Relaxed structures from a DFT study of B2 adsorbed on Al-terminated γ-TiAl(110)

They can include metastable forms and reference structures, such as a clean host or a free molecule. Learned potentials proposed many of the starting structures, and made any amorphous part.

A slab (Al48B2Ti36), relaxed in rev-vdW-DF2 with the first 48 atoms held:
86
Lattice="12.1905 0 0 -4.0635 11.2331 0 0 0 22.5" pbc="T T F"
Al 0 1.404 6
Al 4.064 1.404 6
Al 8.127 1.404 6
Al 0 4.212 6
Al 4.064 4.212 6
Al 8.127 4.212 6
Al 0 7.021 6
Al 4.064 7.021 6
Al 8.127 7.021 6
Al 0 9.829 6
Al 4.064 9.829 6
Al 8.127 9.829 6
Ti 2.032 0 7.404
Ti 6.095 0 7.404
Ti 10.159 0 7.404
Ti 2.032 2.808 7.404
Ti 6.095 2.808 7.404
Ti 10.159 2.808 7.404
Ti -2.032 5.617 7.404
Ti 2.032 5.617 7.404
Ti 6.095 5.617 7.404
Ti -2.032 8.425 7.404
Ti 2.032 8.425 7.404
Ti 6.095 8.425 7.404
Al 0 1.404 8.808
Al 4.064 1.404 8.808
Al 8.127 1.404 8.808
Al 0 4.212 8.808
Al 4.064 4.212 8.808
Al 8.127 4.212 8.808
Al 0 7.021 8.808
Al 4.064 7.021 8.808
Al 8.127 7.021 8.808
Al 0 9.829 8.808
Al 4.064 9.829 8.808
Al 8.127 9.829 8.808
Ti 2.032 0 10.212
Ti 6.095 0 10.212
Ti 10.159 0 10.212
Ti 2.032 2.808 10.212
Ti 6.095 2.808 10.212
Ti 10.159 2.808 10.212
Ti -2.032 5.617 10.212
Ti 2.032 5.617 10.212
Ti 6.095 5.617 10.212
Ti -2.032 8.425 10.212
Ti 2.032 8.425 10.212
Ti 6.095 8.425 10.212
Al -0.002 1.404 11.633
Al 4.018 1.377 11.634
Al 8.175 1.372 11.634
Al 0.002 4.212 11.633
Al 4.015 4.244 11.634
Al 8.172 4.239 11.634
Al 0.008 7.04 11.629
Al 8.116 6.996 11.647
Al 8.119 9.809 11.629
Al 0.011 9.853 11.647
Al 4.065 7.02 11.654
Al 4.062 9.83 11.654
Ti 6.095 2.808 12.687
Ti 1.982 0.002 13.044
Ti -1.981 5.614 13.044
Ti 1.989 5.632 13.043
Ti -2.032 8.425 13.038
Ti 6.138 11.217 13.042
Ti 2.007 2.81 13.083
Ti 10.184 2.806 13.083
Ti 6.109 8.368 13.075
Ti 2.018 8.481 13.075
Ti 6.107 0.126 13.301
Ti 6.084 5.49 13.301
Al -0.005 1.395 14.372
Al 0.005 4.221 14.372
Al 0.003 7.041 14.363
Al 4.002 7.044 14.372
Al 8.186 7.016 14.365
Al -0.059 9.833 14.365
Al 4.125 9.805 14.372
Al 8.125 9.808 14.363
Al 3.965 1.43 14.464
Al 8.238 1.423 14.469
Al 3.952 4.194 14.469
Al 8.226 4.186 14.464
B 6.103 1.965 14.698
B 6.088 3.651 14.698

A slab (Al48B2Ti36), relaxed in rev-vdW-DF2 with the first 48 atoms held:
86
Lattice="12.1905 0 0 -4.0635 11.2331 0 0 0 22.5" pbc="T T F"
Al 0 1.404 6
Al 4.064 1.404 6
Al 8.127 1.404 6
Al 0 4.212 6
Al 4.064 4.212 6
Al 8.127 4.212 6
Al 0 7.021 6
Al 4.064 7.021 6
Al 8.127 7.021 6
Al 0 9.829 6
Al 4.064 9.829 6
Al 8.127 9.829 6
Ti 2.032 0 7.404
Ti 6.095 0 7.404
Ti 10.159 0 7.404
Ti 2.032 2.808 7.404
Ti 6.095 2.808 7.404
Ti 10.159 2.808 7.404
Ti -2.032 5.617 7.404
Ti 2.032 5.617 7.404
Ti 6.095 5.617 7.404
Ti -2.032 8.425 7.404
Ti 2.032 8.425 7.404
Ti 6.095 8.425 7.404
Al 0 1.404 8.808
Al 4.064 1.404 8.808
Al 8.127 1.404 8.808
Al 0 4.212 8.808
Al 4.064 4.212 8.808
Al 8.127 4.212 8.808
Al 0 7.021 8.808
Al 4.064 7.021 8.808
Al 8.127 7.021 8.808
Al 0 9.829 8.808
Al 4.064 9.829 8.808
Al 8.127 9.829 8.808
Ti 2.032 0 10.212
Ti 6.095 0 10.212
Ti 10.159 0 10.212
Ti 2.032 2.808 10.212
Ti 6.095 2.808 10.212
Ti 10.159 2.808 10.212
Ti -2.032 5.617 10.212
Ti 2.032 5.617 10.212
Ti 6.095 5.617 10.212
Ti -2.032 8.425 10.212
Ti 2.032 8.425 10.212
Ti 6.095 8.425 10.212
Al 4.07 7.037 11.546
Al 0.001 1.433 11.627
Al 4.064 1.355 11.644
Al 8.123 1.41 11.629
Al 4.057 4.185 11.634
Al 8.091 4.216 11.643
Al 8.104 6.996 11.626
Al 4.073 9.847 11.582
Al 8.136 9.854 11.598
Al 0.02 4.26 11.67
Al 0.01 7.008 11.704
Al 0.005 9.785 11.672
Ti 6.131 8.458 12.891
Ti 10.156 0.052 12.989
Ti 6.06 2.735 13.037
Ti 2.043 2.799 13.026
Ti -2.088 11.181 13.05
Ti 10.151 2.901 13.056
Ti 10.011 5.649 13.149
Ti 5.928 5.651 13.056
Ti 2.165 8.338 13.105
Ti -2.178 8.382 13.133
Ti 2.118 11.13 13.088
Ti 2.344 5.697 13.278
B 4.219 7.375 13.717
Al 4.068 1.27 14.348
Al 0.041 4.286 14.343
Al 4.219 9.697 14.324
Al 8.144 1.41 14.356
Al -0.017 1.453 14.356
Al 8.017 4.204 14.362
Al 0.01 6.999 14.382
Al -0.013 9.743 14.353
Al 8.057 9.871 14.358
Al 4.107 3.975 14.476
Al 7.878 7.045 14.498
B 5.62 7.289 14.686
Al 3.895 6.365 15.589
